Relaxed structures from a DFT study of H at the Σ5 (001) twist grain boundary in bcc Mo

They can include metastable forms and reference structures, such as a clean host or a free molecule. Learned potentials proposed many of the starting structures, and made any amorphous part.

A periodic cell (HMo164), relaxed in r2SCAN with the first 32 atoms held:
165
Lattice="9.9636 0 0 0 9.9636 0 -1.9842 1.9842 26.1971" pbc="T T T"
Mo 8.542 0.077 0
Mo 5.398 1.915 0
Mo 3.56 5.059 0
Mo 0.416 6.897 0
Mo 2.547 2.244 0.391
Mo 6.412 4.729 0.389
Mo 7.529 7.226 0.391
Mo 1.431 9.711 0.389
Mo 3.637 0.346 1.726
Mo 0.344 1.646 1.73
Mo 8.619 5.328 1.726
Mo 5.326 6.629 1.73
Mo 7.367 2.426 1.924
Mo 4.48 3.487 1.946
Mo 1.596 4.55 1.923
Mo 2.384 7.408 1.924
Mo 9.462 8.469 1.946
Mo 6.578 9.532 1.923
Mo 4.986 2.981 24.251
Mo 1.066 5.079 24.274
Mo 3.925 5.868 24.273
Mo 0.004 7.963 24.251
Mo 6.049 10.062 24.274
Mo -1.057 10.85 24.273
Mo 1.845 2.138 24.471
Mo -1.837 3.827 24.467
Mo 6.827 7.12 24.471
Mo 3.145 8.81 24.467
Mo 6.228 4.914 25.808
Mo -1.239 6.03 25.807
Mo 1.246 9.896 25.808
Mo 3.743 11.012 25.807
Mo 8.487 0.495 3.418
Mo 5.456 1.497 3.412
Mo 2.484 2.453 3.399
Mo 9.463 3.486 3.409
Mo 6.479 4.521 3.396
Mo 3.506 5.477 3.418
Mo 0.475 6.479 3.412
Mo 7.466 7.434 3.4
Mo 4.482 8.468 3.408
Mo 1.497 9.503 3.395
Mo 3.487 0.487 4.943
Mo 0.494 1.504 4.942
Mo 8.469 5.47 4.944
Mo 5.475 6.486 4.942
Mo 7.468 2.489 4.984
Mo 4.484 3.486 5
Mo 1.497 4.482 4.992
Mo 2.486 7.471 4.984
Mo 9.465 8.467 5.001
Mo 6.48 9.463 4.992
Mo 5.475 1.493 6.546
Mo 2.489 2.491 6.547
Mo -0.497 3.486 6.544
Mo 6.472 4.485 6.539
Mo 0.494 6.476 6.547
Mo 7.471 7.471 6.549
Mo 4.485 8.466 6.541
Mo 1.49 9.468 6.536
Mo 3.489 5.473 6.556
Mo 8.47 10.456 6.557
Mo 0.494 1.494 8.091
Mo 7.477 2.489 8.108
Mo 8.461 5.478 8.102
Mo 5.477 6.473 8.091
Mo 2.493 7.469 8.107
Mo 3.48 10.461 8.098
Mo 4.485 3.473 8.155
Mo 1.491 4.492 8.153
Mo -0.497 8.456 8.156
Mo 6.474 9.471 8.152
Mo 5.48 1.495 9.671
Mo 2.5 2.53 9.696
Mo -0.481 3.483 9.677
Mo 6.458 4.481 9.67
Mo 3.476 5.438 9.704
Mo 0.497 6.473 9.674
Mo 7.484 7.512 9.706
Mo 4.507 8.462 9.669
Mo 1.469 9.466 9.662
Mo 8.456 10.416 9.709
Mo 0.5 1.498 11.133
Mo 5.48 6.464 11.134
Mo 7.576 2.559 11.171
Mo 8.363 5.405 11.174
Mo 2.599 7.552 11.164
Mo 3.375 10.373 11.153
Mo 4.669 3.309 11.38
Mo 1.31 4.653 11.385
Mo -0.295 8.301 11.387
Mo 6.276 9.627 11.383
Mo 2.432 2.747 12.679
Mo 3.55 5.214 12.685
Mo 7.443 7.726 12.681
Mo 8.496 10.202 12.681
H 3.097 9.168 12.903
Mo -0.381 3.011 13.123
Mo 6.369 4.949 13.125
Mo 4.729 7.93 13.224
Mo 1.248 9.993 13.233
Mo 6.732 2.056 13.481
Mo -0.748 5.908 13.48
Mo 1.794 7.031 13.478
Mo 4.191 10.883 13.48
Mo 4.839 3.115 14.829
Mo 1.151 4.845 14.82
Mo -0.123 8.092 14.833
Mo 6.112 9.833 14.833
Mo 1.933 1.903 15.03
Mo 7.977 3.982 15.028
Mo 4.056 6.059 15.031
Mo 6.935 6.874 15.025
Mo 2.992 8.96 15.032
Mo -0.947 11.049 15.024
Mo 6.943 1.987 16.5
Mo -0.004 3.003 16.511
Mo 2.993 3.98 16.511
Mo 5.991 4.958 16.517
Mo -0.956 5.974 16.504
Mo 1.963 6.966 16.501
Mo 4.987 7.982 16.522
Mo 7.977 8.963 16.498
Mo 1.001 9.942 16.526
Mo 4.023 10.956 16.503
Mo 4.977 2.986 18.046
Mo 1.01 4.976 18.049
Mo -0.006 7.968 18.047
Mo 1.997 1.982 18.097
Mo 7.976 3.979 18.099
Mo 3.992 5.976 18.09
Mo 6.98 6.965 18.094
Mo 2.993 8.96 18.094
Mo 5.992 9.957 18.051
Mo -0.991 10.958 18.086
Mo 6.975 1.988 19.643
Mo 2.993 3.976 19.648
Mo 1.995 6.971 19.641
Mo 7.976 8.959 19.644
Mo 3.99 10.954 19.65
Mo 0.003 2.984 19.652
Mo 5.987 4.973 19.658
Mo -0.99 5.973 19.651
Mo 4.986 7.968 19.655
Mo 1.005 9.954 19.661
Mo 4.987 2.984 21.197
Mo 1.001 4.981 21.204
Mo 3.989 5.969 21.212
Mo 0.005 7.966 21.197
Mo 5.983 9.963 21.204
Mo -0.992 10.951 21.211
Mo 1.989 1.988 21.252
Mo 7.987 3.977 21.254
Mo 6.971 6.969 21.251
Mo 3.005 8.958 21.254
Mo 6.977 2.006 22.781
Mo 0.005 2.982 22.79
Mo 2.997 3.957 22.786
Mo 6.021 4.98 22.802
Mo -1.029 5.966 22.799
Mo 1.995 6.988 22.78
Mo 4.986 7.965 22.791
Mo 7.979 8.939 22.785
Mo 1.04 9.962 22.803
Mo 3.953 10.948 22.798

A periodic cell (HMo164), relaxed in r2SCAN with the first 32 atoms held:
165
Lattice="9.9636 0 0 0 9.9636 0 -1.9842 1.9842 26.1971" pbc="T T T"
Mo 8.542 0.077 0
Mo 5.398 1.915 0
Mo 3.56 5.059 0
Mo 0.416 6.897 0
Mo 2.547 2.244 0.391
Mo 6.412 4.729 0.389
Mo 7.529 7.226 0.391
Mo 1.431 9.711 0.389
Mo 3.637 0.346 1.726
Mo 0.344 1.646 1.73
Mo 8.619 5.328 1.726
Mo 5.326 6.629 1.73
Mo 7.367 2.426 1.924
Mo 4.48 3.487 1.946
Mo 1.596 4.55 1.923
Mo 2.384 7.408 1.924
Mo 9.462 8.469 1.946
Mo 6.578 9.532 1.923
Mo 4.986 2.981 24.251
Mo 1.066 5.079 24.274
Mo 3.925 5.868 24.273
Mo 0.004 7.963 24.251
Mo 6.049 10.062 24.274
Mo -1.057 10.85 24.273
Mo 1.845 2.138 24.471
Mo -1.837 3.827 24.467
Mo 6.827 7.12 24.471
Mo 3.145 8.81 24.467
Mo 6.228 4.914 25.808
Mo -1.239 6.03 25.807
Mo 1.246 9.896 25.808
Mo 3.743 11.012 25.807
Mo 8.488 0.494 3.417
Mo 5.456 1.496 3.41
Mo 2.483 2.452 3.397
Mo 9.464 3.486 3.408
Mo 6.48 4.521 3.394
Mo 3.505 5.476 3.417
Mo 0.474 6.479 3.412
Mo 7.465 7.434 3.398
Mo 4.481 8.468 3.408
Mo 1.497 9.503 3.395
Mo 3.487 0.487 4.942
Mo 0.494 1.504 4.94
Mo 8.47 5.469 4.944
Mo 5.477 6.486 4.941
Mo 7.468 2.489 4.98
Mo 4.484 3.485 4.997
Mo 1.499 4.481 4.989
Mo 2.487 7.47 4.983
Mo 9.467 8.466 4.998
Mo 6.48 9.463 4.99
Mo 5.477 1.493 6.544
Mo 2.49 2.489 6.544
Mo -0.496 3.485 6.543
Mo 6.473 4.486 6.535
Mo 0.494 6.476 6.548
Mo 7.472 7.472 6.546
Mo 4.485 8.466 6.541
Mo 1.491 9.465 6.537
Mo 3.488 5.474 6.554
Mo 8.472 10.455 6.554
Mo 0.494 1.492 8.089
Mo 7.475 2.489 8.098
Mo 4.484 3.476 8.144
Mo 1.493 4.491 8.148
Mo 8.464 5.48 8.1
Mo 5.476 6.477 8.09
Mo 2.494 7.471 8.107
Mo 6.474 9.471 8.148
Mo 3.48 10.459 8.098
Mo -0.496 8.452 8.152
Mo 5.474 1.489 9.665
Mo 2.497 2.525 9.694
Mo -0.473 3.481 9.678
Mo 6.459 4.489 9.652
Mo 3.476 5.434 9.7
Mo 0.491 6.472 9.678
Mo 7.478 7.507 9.699
Mo 4.501 8.464 9.675
Mo 1.476 9.463 9.67
Mo 8.463 10.417 9.699
Mo 0.508 1.484 11.139
Mo 7.594 2.528 11.132
Mo 5.476 6.482 11.137
Mo 8.358 5.396 11.171
Mo 2.592 7.54 11.169
Mo 3.383 10.385 11.175
Mo 4.625 3.345 11.344
Mo 1.313 4.641 11.383
Mo -0.326 8.299 11.374
Mo 6.302 9.626 11.375
H 6.297 3.36 12.267
Mo 2.441 2.743 12.697
Mo 3.512 5.239 12.701
Mo 7.409 7.726 12.687
Mo 8.531 10.201 12.697
Mo 4.577 8.027 13.106
Mo 1.402 9.915 13.119
Mo -0.316 2.988 13.165
Mo 6.249 5.05 13.257
Mo 6.798 2.032 13.532
Mo -0.774 5.915 13.479
Mo 1.75 7.049 13.484
Mo 4.236 10.897 13.482
Mo 1.136 4.85 14.824
Mo -0.145 8.11 14.834
Mo 6.124 9.816 14.833
Mo 4.851 3.115 14.854
Mo 1.944 1.895 15.027
Mo 7.981 3.998 15.023
Mo 4.041 6.078 15.03
Mo 6.926 6.895 15.04
Mo 2.994 8.971 15.04
Mo -0.922 11.052 15.031
Mo 6.948 1.996 16.509
Mo 0.001 3.011 16.515
Mo 2.995 3.988 16.503
Mo 5.988 4.966 16.529
Mo -0.955 5.982 16.507
Mo 1.959 6.972 16.5
Mo 4.977 7.99 16.52
Mo 7.977 8.971 16.517
Mo 1.009 9.946 16.519
Mo 4.029 10.963 16.506
Mo 4.976 2.992 18.05
Mo 1.012 4.979 18.05
Mo -0.004 7.972 18.049
Mo 1.998 1.988 18.095
Mo 7.976 3.983 18.099
Mo 3.992 5.981 18.09
Mo 6.981 6.968 18.103
Mo 2.994 8.966 18.104
Mo 5.992 9.963 18.053
Mo -0.988 10.962 18.092
Mo 6.978 1.994 19.645
Mo 2.994 3.981 19.646
Mo 1.994 6.974 19.644
Mo 0.005 2.99 19.655
Mo 5.987 4.976 19.663
Mo -0.991 5.976 19.653
Mo 4.986 7.97 19.657
Mo 7.976 8.963 19.651
Mo 1.006 9.959 19.66
Mo 3.992 10.959 19.653
Mo 4.987 2.986 21.199
Mo 1.003 4.983 21.205
Mo 3.99 5.972 21.213
Mo 0.006 7.968 21.198
Mo 5.984 9.965 21.206
Mo -0.991 10.953 21.213
Mo 1.989 1.99 21.252
Mo 7.987 3.979 21.255
Mo 6.971 6.972 21.255
Mo 3.005 8.961 21.256
Mo 6.977 2.008 22.782
Mo 0.005 2.984 22.791
Mo 2.997 3.958 22.786
Mo 6.022 4.981 22.803
Mo -1.029 5.968 22.799
Mo 1.995 6.99 22.782
Mo 4.987 7.966 22.792
Mo 7.979 8.94 22.787
Mo 1.04 9.964 22.803
Mo 3.953 10.95 22.8

A periodic cell (HMo164), relaxed in r2SCAN with the first 32 atoms held:
165
Lattice="9.9636 0 0 0 9.9636 0 -1.9842 1.9842 26.1971" pbc="T T T"
Mo 8.542 0.077 0
Mo 5.398 1.915 0
Mo 3.56 5.059 0
Mo 0.416 6.897 0
Mo 2.547 2.244 0.391
Mo 6.412 4.729 0.389
Mo 7.529 7.226 0.391
Mo 1.431 9.711 0.389
Mo 3.637 0.346 1.726
Mo 0.344 1.646 1.73
Mo 8.619 5.328 1.726
Mo 5.326 6.629 1.73
Mo 7.367 2.426 1.924
Mo 4.48 3.487 1.946
Mo 1.596 4.55 1.923
Mo 2.384 7.408 1.924
Mo 9.462 8.469 1.946
Mo 6.578 9.532 1.923
Mo 4.986 2.981 24.251
Mo 1.066 5.079 24.274
Mo 3.925 5.868 24.273
Mo 0.004 7.963 24.251
Mo 6.049 10.062 24.274
Mo -1.057 10.85 24.273
Mo 1.845 2.138 24.471
Mo -1.837 3.827 24.467
Mo 6.827 7.12 24.471
Mo 3.145 8.81 24.467
Mo 6.228 4.914 25.808
Mo -1.239 6.03 25.807
Mo 1.246 9.896 25.808
Mo 3.743 11.012 25.807
Mo 8.488 0.495 3.415
Mo 5.457 1.498 3.41
Mo 2.484 2.454 3.399
Mo 9.463 3.487 3.408
Mo 6.479 4.522 3.394
Mo 3.506 5.477 3.417
Mo 0.475 6.479 3.412
Mo 7.466 7.435 3.399
Mo 4.482 8.468 3.407
Mo 1.498 9.504 3.395
Mo 3.486 0.489 4.941
Mo 0.494 1.506 4.94
Mo 8.469 5.471 4.943
Mo 5.475 6.487 4.941
Mo 7.468 2.491 4.982
Mo 4.484 3.487 4.997
Mo 1.497 4.484 4.989
Mo 2.485 7.473 4.983
Mo 9.465 8.469 4.997
Mo 6.479 9.465 4.989
Mo 5.475 1.496 6.545
Mo 2.489 2.491 6.547
Mo 9.467 3.489 6.542
Mo 6.473 4.488 6.536
Mo 0.494 6.476 6.548
Mo 7.472 7.473 6.546
Mo 4.485 8.468 6.54
Mo 1.49 9.469 6.538
Mo 8.47 0.495 6.552
Mo 3.488 5.475 6.553
Mo 0.497 1.497 8.089
Mo 7.477 2.491 8.104
Mo 4.485 3.477 8.15
Mo 1.491 4.497 8.15
Mo 8.462 5.479 8.1
Mo 5.477 6.476 8.091
Mo 2.491 7.471 8.106
Mo 6.476 9.473 8.142
Mo 3.481 10.462 8.092
Mo -0.497 8.458 8.15
Mo 5.485 1.499 9.666
Mo 2.496 2.532 9.695
Mo -0.479 3.486 9.676
Mo 6.459 4.485 9.669
Mo 3.481 5.441 9.701
Mo 0.504 6.479 9.678
Mo 7.483 7.515 9.696
Mo 4.501 8.461 9.659
Mo 1.47 9.469 9.673
Mo 8.463 10.424 9.697
Mo 0.489 1.502 11.139
Mo 5.485 6.468 11.138
Mo 3.364 10.419 11.136
Mo 7.574 2.561 11.171
Mo 8.366 5.409 11.172
Mo 2.6 7.55 11.167
Mo 6.338 9.603 11.347
Mo 4.656 3.325 11.37
Mo 1.323 4.65 11.377
Mo -0.317 8.309 11.379
H 4.665 9.593 12.267
Mo 2.43 2.747 12.695
Mo 3.552 5.224 12.689
Mo 7.45 7.71 12.701
Mo 8.521 10.207 12.7
Mo -0.403 3.036 13.118
Mo 6.392 4.919 13.103
Mo 1.318 9.96 13.166
Mo 4.713 7.901 13.251
Mo 6.729 2.055 13.48
Mo -0.746 5.901 13.487
Mo 1.777 7.036 13.475
Mo 4.17 10.919 13.535
Mo 4.841 3.131 14.838
Mo 1.15 4.836 14.829
Mo -0.133 8.097 14.829
Mo 6.116 9.83 14.849
Mo 1.925 1.895 15.03
Mo 7.973 3.979 15.041
Mo 4.041 6.052 15.04
Mo 6.925 6.867 15.03
Mo 2.987 8.951 15.023
Mo -0.942 11.052 15.028
Mo 6.937 1.983 16.502
Mo -0.006 3.001 16.514
Mo 2.99 3.975 16.517
Mo 5.989 4.957 16.525
Mo -0.957 5.974 16.504
Mo 1.958 6.965 16.502
Mo 4.978 7.981 16.524
Mo 7.972 8.958 16.503
Mo 1.002 9.935 16.519
Mo 4.018 10.951 16.514
Mo 4.973 2.984 18.05
Mo -0.01 7.967 18.047
Mo 1.993 1.981 18.099
Mo 7.973 3.976 18.104
Mo 1.006 4.975 18.052
Mo 3.988 5.974 18.096
Mo 6.976 6.962 18.097
Mo 2.99 8.959 18.099
Mo 5.989 9.954 18.053
Mo -0.993 10.954 18.088
Mo 6.973 1.987 19.644
Mo 1.992 6.97 19.644
Mo 7.974 8.957 19.647
Mo 0.001 2.984 19.654
Mo 2.991 3.975 19.651
Mo 5.984 4.972 19.662
Mo -0.993 5.972 19.652
Mo 4.984 7.966 19.657
Mo 1.002 9.953 19.66
Mo 3.987 10.952 19.654
Mo 4.984 2.983 21.199
Mo 0.999 4.98 21.206
Mo 3.987 5.967 21.215
Mo 0.002 7.964 21.198
Mo 5.981 9.961 21.206
Mo -0.994 10.949 21.212
Mo 1.986 1.987 21.253
Mo 7.985 3.975 21.256
Mo 6.968 6.968 21.253
Mo 3.002 8.957 21.255
Mo 6.976 2.006 22.782
Mo 0.004 2.981 22.791
Mo 2.996 3.957 22.787
Mo 6.021 4.979 22.803
Mo -1.03 5.966 22.799
Mo 1.994 6.988 22.782
Mo 4.986 7.964 22.791
Mo 7.978 8.939 22.786
Mo 1.038 9.961 22.803
Mo 3.952 10.947 22.799

A periodic cell (HMo164), relaxed in r2SCAN with the first 32 atoms held:
165
Lattice="9.9636 0 0 0 9.9636 0 -1.9842 1.9842 26.1971" pbc="T T T"
Mo 8.542 0.077 0
Mo 5.398 1.915 0
Mo 3.56 5.059 0
Mo 0.416 6.897 0
Mo 2.547 2.244 0.391
Mo 6.412 4.729 0.389
Mo 7.529 7.226 0.391
Mo 1.431 9.711 0.389
Mo 3.637 0.346 1.726
Mo 0.344 1.646 1.73
Mo 8.619 5.328 1.726
Mo 5.326 6.629 1.73
Mo 7.367 2.426 1.924
Mo 4.48 3.487 1.946
Mo 1.596 4.55 1.923
Mo 2.384 7.408 1.924
Mo 9.462 8.469 1.946
Mo 6.578 9.532 1.923
Mo 4.986 2.981 24.251
Mo 1.066 5.079 24.274
Mo 3.925 5.868 24.273
Mo 0.004 7.963 24.251
Mo 6.049 10.062 24.274
Mo -1.057 10.85 24.273
Mo 1.845 2.138 24.471
Mo -1.837 3.827 24.467
Mo 6.827 7.12 24.471
Mo 3.145 8.81 24.467
Mo 6.228 4.914 25.808
Mo -1.239 6.03 25.807
Mo 1.246 9.896 25.808
Mo 3.743 11.012 25.807
Mo 8.489 0.495 3.417
Mo 5.457 1.498 3.41
Mo 2.483 2.453 3.4
Mo 9.464 3.487 3.407
Mo 6.479 4.521 3.394
Mo 3.506 5.476 3.419
Mo 0.475 6.478 3.41
Mo 7.465 7.434 3.398
Mo 4.482 8.469 3.408
Mo 1.498 9.503 3.395
Mo 3.487 0.488 4.944
Mo 0.494 1.506 4.944
Mo 8.468 5.47 4.944
Mo 5.475 6.486 4.943
Mo 7.469 2.49 4.984
Mo 4.483 3.486 5.003
Mo 1.499 4.482 4.995
Mo 2.487 7.471 4.983
Mo 9.466 8.468 5.001
Mo 6.479 9.464 4.993
Mo 5.476 1.494 6.539
Mo 9.467 3.484 6.54
Mo 6.472 4.489 6.535
Mo 0.494 6.477 6.539
Mo 4.486 8.466 6.542
Mo 1.49 9.47 6.537
Mo 2.489 2.492 6.555
Mo 3.489 5.473 6.563
Mo 7.472 7.475 6.55
Mo 8.47 10.455 6.558
Mo 0.494 1.493 8.092
Mo 7.48 2.489 8.106
Mo 8.458 5.481 8.1
Mo 5.479 6.478 8.092
Mo 2.499 7.473 8.104
Mo 3.476 10.46 8.097
Mo 4.491 3.475 8.159
Mo 1.486 4.492 8.156
Mo -0.497 8.461 8.158
Mo 6.475 9.47 8.155
Mo 5.48 1.485 9.639
Mo 0.497 6.486 9.638
Mo 2.501 2.538 9.718
Mo -0.479 3.486 9.666
Mo 6.456 4.484 9.66
Mo 3.476 5.43 9.721
Mo 7.482 7.518 9.712
Mo 4.503 8.462 9.674
Mo 1.476 9.47 9.668
Mo 8.459 10.413 9.715
Mo 0.498 1.494 11.141
H 2.986 3.984 11.07
Mo 5.481 6.475 11.141
Mo 7.592 2.57 11.171
Mo 8.347 5.395 11.176
Mo 2.6 7.549 11.176
Mo 3.375 10.38 11.18
Mo -0.26 8.249 11.407
Mo 6.238 9.682 11.409
Mo 4.817 3.218 11.474
Mo 1.16 4.753 11.477
Mo 2.431 2.765 12.674
Mo 3.548 5.205 12.675
Mo 7.412 7.759 12.665
Mo 8.53 10.175 12.667
Mo -0.303 2.958 13.207
Mo 6.285 5.012 13.213
Mo 4.642 7.955 13.167
Mo 1.342 9.979 13.171
Mo 6.79 2.044 13.487
Mo -0.804 5.928 13.49
Mo 1.785 7.031 13.481
Mo 4.201 10.905 13.483
Mo 4.87 3.104 14.834
Mo 1.115 4.862 14.83
Mo -0.124 8.091 14.831
Mo 6.11 9.84 14.826
Mo 1.95 1.906 15.02
Mo 7.975 3.985 15.011
Mo 4.036 6.06 15.02
Mo 6.926 6.895 15.027
Mo 2.993 8.967 15.017
Mo -0.939 11.036 15.027
Mo 6.947 1.991 16.505
Mo -0.003 3.006 16.51
Mo 2.992 3.983 16.493
Mo 5.988 4.962 16.516
Mo -0.962 5.976 16.51
Mo 1.961 6.972 16.501
Mo 4.978 7.986 16.509
Mo 7.974 8.965 16.5
Mo 1.007 9.944 16.515
Mo 4.024 10.959 16.506
Mo 4.975 2.988 18.048
Mo -0.007 7.971 18.047
Mo 5.99 9.96 18.05
Mo 1.996 1.987 18.092
Mo 7.974 3.981 18.093
Mo 1.009 4.979 18.05
Mo 3.991 5.976 18.085
Mo 6.978 6.968 18.096
Mo 2.992 8.963 18.095
Mo -0.991 10.959 18.088
Mo 6.975 1.991 19.643
Mo 2.993 3.978 19.643
Mo 1.993 6.972 19.642
Mo 7.974 8.96 19.645
Mo 0.004 2.986 19.652
Mo 5.985 4.976 19.658
Mo -0.992 5.974 19.652
Mo 4.984 7.968 19.651
Mo 1.004 9.958 19.657
Mo 3.99 10.957 19.651
Mo 1.988 1.989 21.25
Mo 4.985 2.985 21.197
Mo 1.001 4.982 21.204
Mo 3.989 5.97 21.21
Mo 0.004 7.966 21.196
Mo 5.982 9.964 21.203
Mo -0.992 10.952 21.211
Mo 7.986 3.978 21.252
Mo 6.969 6.971 21.251
Mo 3.004 8.959 21.252
Mo 6.976 2.007 22.781
Mo 0.004 2.983 22.789
Mo 2.996 3.958 22.785
Mo 6.021 4.981 22.802
Mo -1.029 5.967 22.798
Mo 1.994 6.989 22.781
Mo 4.986 7.965 22.789
Mo 7.978 8.94 22.785
Mo 1.04 9.963 22.802
Mo 3.953 10.948 22.798

A periodic cell (HMo164), relaxed in r2SCAN with the first 32 atoms held:
165
Lattice="9.9636 0 0 0 9.9636 0 -1.9842 1.9842 26.1971" pbc="T T T"
Mo 8.542 0.077 0
Mo 5.398 1.915 0
Mo 3.56 5.059 0
Mo 0.416 6.897 0
Mo 2.547 2.244 0.391
Mo 6.412 4.729 0.389
Mo 7.529 7.226 0.391
Mo 1.431 9.711 0.389
Mo 3.637 0.346 1.726
Mo 0.344 1.646 1.73
Mo 8.619 5.328 1.726
Mo 5.326 6.629 1.73
Mo 7.367 2.426 1.924
Mo 4.48 3.487 1.946
Mo 1.596 4.55 1.923
Mo 2.384 7.408 1.924
Mo 9.462 8.469 1.946
Mo 6.578 9.532 1.923
Mo 4.986 2.981 24.251
Mo 1.066 5.079 24.274
Mo 3.925 5.868 24.273
Mo 0.004 7.963 24.251
Mo 6.049 10.062 24.274
Mo -1.057 10.85 24.273
Mo 1.845 2.138 24.471
Mo -1.837 3.827 24.467
Mo 6.827 7.12 24.471
Mo 3.145 8.81 24.467
Mo 6.228 4.914 25.808
Mo -1.239 6.03 25.807
Mo 1.246 9.896 25.808
Mo 3.743 11.012 25.807
Mo 8.487 0.494 3.417
Mo 5.456 1.497 3.41
Mo 2.483 2.453 3.399
Mo 9.463 3.486 3.408
Mo 6.478 4.522 3.395
Mo 3.505 5.477 3.418
Mo 0.474 6.479 3.413
Mo 7.465 7.434 3.399
Mo 4.481 8.468 3.409
Mo 1.497 9.503 3.395
Mo 3.486 0.488 4.945
Mo 0.494 1.505 4.942
Mo 8.469 5.47 4.946
Mo 5.475 6.486 4.943
Mo 7.468 2.49 4.984
Mo 4.484 3.486 4.999
Mo 1.497 4.483 4.992
Mo 2.486 7.472 4.986
Mo 9.466 8.467 5
Mo 6.479 9.464 4.991
Mo 5.475 1.494 6.544
Mo 2.489 2.49 6.547
Mo -0.496 3.487 6.545
Mo 6.471 4.488 6.539
Mo 7.472 7.472 6.549
Mo 4.485 8.467 6.544
Mo 1.49 9.468 6.54
Mo 3.487 5.476 6.557
Mo 0.493 6.476 6.55
Mo 8.471 10.457 6.554
Mo 0.496 1.495 8.094
Mo 7.478 2.491 8.107
Mo 4.484 3.481 8.146
Mo 8.463 5.479 8.105
Mo 5.477 6.476 8.098
Mo 2.493 7.473 8.111
Mo 6.476 9.47 8.144
Mo 3.479 10.461 8.103
Mo 1.491 4.494 8.152
Mo -0.497 8.456 8.153
Mo 5.485 1.498 9.64
Mo 2.494 2.53 9.695
Mo -0.481 3.481 9.686
Mo 6.455 4.485 9.677
Mo 3.479 5.441 9.704
Mo 0.498 6.476 9.682
Mo 7.477 7.508 9.7
Mo 4.504 8.464 9.682
Mo 1.473 9.467 9.677
Mo 8.463 10.419 9.699
Mo 0.5 1.49 11.148
Mo 7.574 2.549 11.171
Mo 8.36 5.405 11.179
Mo 5.478 6.472 11.157
Mo 2.598 7.547 11.175
Mo 3.394 10.407 11.18
Mo 4.641 3.34 11.369
Mo 1.328 4.646 11.374
Mo -0.339 8.307 11.372
Mo 6.33 9.605 11.369
H 5.162 1.316 11.765
Mo 2.41 2.751 12.708
Mo 3.534 5.236 12.71
Mo 7.426 7.705 12.712
Mo 8.534 10.206 12.707
Mo -0.391 3.038 13.123
Mo 6.395 4.896 13.097
Mo 4.578 8.038 13.109
Mo 1.398 9.907 13.109
Mo 6.737 2.052 13.496
Mo -0.751 5.912 13.491
Mo 1.752 7.039 13.486
Mo 4.224 10.9 13.529
Mo 4.835 3.145 14.842
Mo 1.15 4.832 14.825
Mo -0.147 8.117 14.828
Mo 6.139 9.805 14.836
Mo 1.931 1.891 15.022
Mo 7.974 3.98 15.04
Mo 4.053 6.083 15.02
Mo 6.911 6.863 15.023
Mo 2.99 8.967 15.041
Mo -0.928 11.059 15.02
Mo 6.939 1.983 16.497
Mo -0.001 3.006 16.515
Mo 2.991 3.985 16.511
Mo 5.985 4.959 16.519
Mo -0.955 5.977 16.5
Mo 1.958 6.969 16.496
Mo 4.981 7.988 16.514
Mo 7.977 8.961 16.512
Mo 1.004 9.94 16.52
Mo 4.026 10.963 16.509
Mo 4.976 2.99 18.046
Mo 1.009 4.977 18.046
Mo -0.008 7.97 18.043
Mo 5.991 9.958 18.049
Mo 1.996 1.985 18.096
Mo 7.975 3.98 18.101
Mo 3.989 5.979 18.087
Mo 6.979 6.964 18.095
Mo 2.992 8.963 18.102
Mo -0.992 10.959 18.087
Mo 6.976 1.99 19.64
Mo 2.993 3.979 19.647
Mo -0.992 5.973 19.649
Mo 1.994 6.973 19.64
Mo 7.976 8.959 19.647
Mo 0.003 2.987 19.653
Mo 5.985 4.974 19.659
Mo 4.986 7.969 19.653
Mo 1.003 9.956 19.658
Mo 3.989 10.956 19.651
Mo 4.986 2.985 21.197
Mo 1 4.982 21.204
Mo 3.989 5.97 21.211
Mo 0.004 7.966 21.196
Mo 5.983 9.963 21.204
Mo -0.993 10.951 21.211
Mo 1.988 1.988 21.252
Mo 7.986 3.977 21.254
Mo 6.969 6.97 21.251
Mo 3.004 8.959 21.254
Mo 6.976 2.007 22.78
Mo 0.004 2.983 22.789
Mo 2.997 3.958 22.785
Mo 6.021 4.981 22.802
Mo -1.029 5.966 22.798
Mo 1.995 6.989 22.78
Mo 4.986 7.965 22.79
Mo 7.979 8.94 22.785
Mo 1.039 9.962 22.802
Mo 3.953 10.949 22.798
